Relaxed point defects in Zr2InN (P63/mmc)

Each is one defect in a periodic cell, named by the atoms that it adds and removes. Nearby atoms may have rearranged, and its site needn't be the most stable one. Unless it was free, the lattice is the bulk crystal's, which may come from another functional.

One N vacancy (In18N17Zr36), relaxed in r2SCAN:
71
Lattice="-9.8686 0 0 4.9343 -8.5465 0 0 0 14.9148" pbc="T T T"
N -3.275 -5.672 0
N 3.275 -5.672 0
N -1.659 -2.874 0
N 1.659 -2.874 0
N -4.934 -2.849 0.03
N -6.55 0 0
N -3.319 0 0
Zr -3.244 -7.57 1.247
Zr 3.244 -7.57 1.247
Zr -4.934 -4.771 1.235
Zr 0 -1.952 1.247
Zr -6.599 -1.888 1.235
Zr -3.27 -1.888 1.235
Zr 0 -7.589 1.25
Zr -1.638 -4.752 1.25
Zr 1.638 -4.752 1.25
In -4.934 -6.655 3.733
In -1.651 -6.651 3.73
In 1.651 -6.651 3.73
In -6.575 -3.796 3.725
In -3.293 -3.796 3.725
In 0 -3.791 3.73
In -4.934 -0.954 3.725
In -8.231 -0.946 3.733
In -1.638 -0.946 3.733
Zr -3.29 -7.597 6.206
Zr 0 -7.599 6.206
Zr 3.29 -7.597 6.206
Zr -4.934 -4.746 6.214
Zr -1.646 -4.747 6.206
Zr 1.646 -4.747 6.206
Zr -6.577 -1.9 6.214
Zr -3.291 -1.9 6.214
Zr 0 -1.899 6.206
N -3.289 -5.697 7.457
N 0 -5.698 7.451
N 3.289 -5.697 7.457
N -4.934 -2.849 7.464
N -1.645 -2.85 7.457
N 1.645 -2.85 7.457
N -6.578 0 7.457
N -3.291 0 7.457
N 0 0 7.457
Zr -4.934 -6.648 8.709
Zr -1.643 -6.646 8.7
Zr 1.643 -6.646 8.7
Zr -6.581 -3.799 8.708
Zr -3.288 -3.799 8.708
Zr 0 -3.8 8.7
Zr -8.224 -0.949 8.709
Zr -4.934 -0.948 8.708
Zr -1.644 -0.949 8.709
In -3.296 -7.601 11.182
In 0 -7.592 11.189
In 3.296 -7.601 11.182
In -4.934 -4.756 11.185
In -1.641 -4.75 11.189
In 1.641 -4.75 11.189
In -6.586 -1.895 11.185
In -3.283 -1.895 11.185
In 0 -1.892 11.182
Zr -1.665 -6.659 13.68
Zr 1.665 -6.659 13.68
Zr -4.934 -6.595 13.668
Zr -6.572 -3.795 13.665
Zr -3.296 -3.795 13.665
Zr 0 -3.775 13.68
Zr -8.178 -0.976 13.668
Zr -4.934 -0.957 13.665
Zr -1.69 -0.976 13.668
N 0 -5.698 14.885
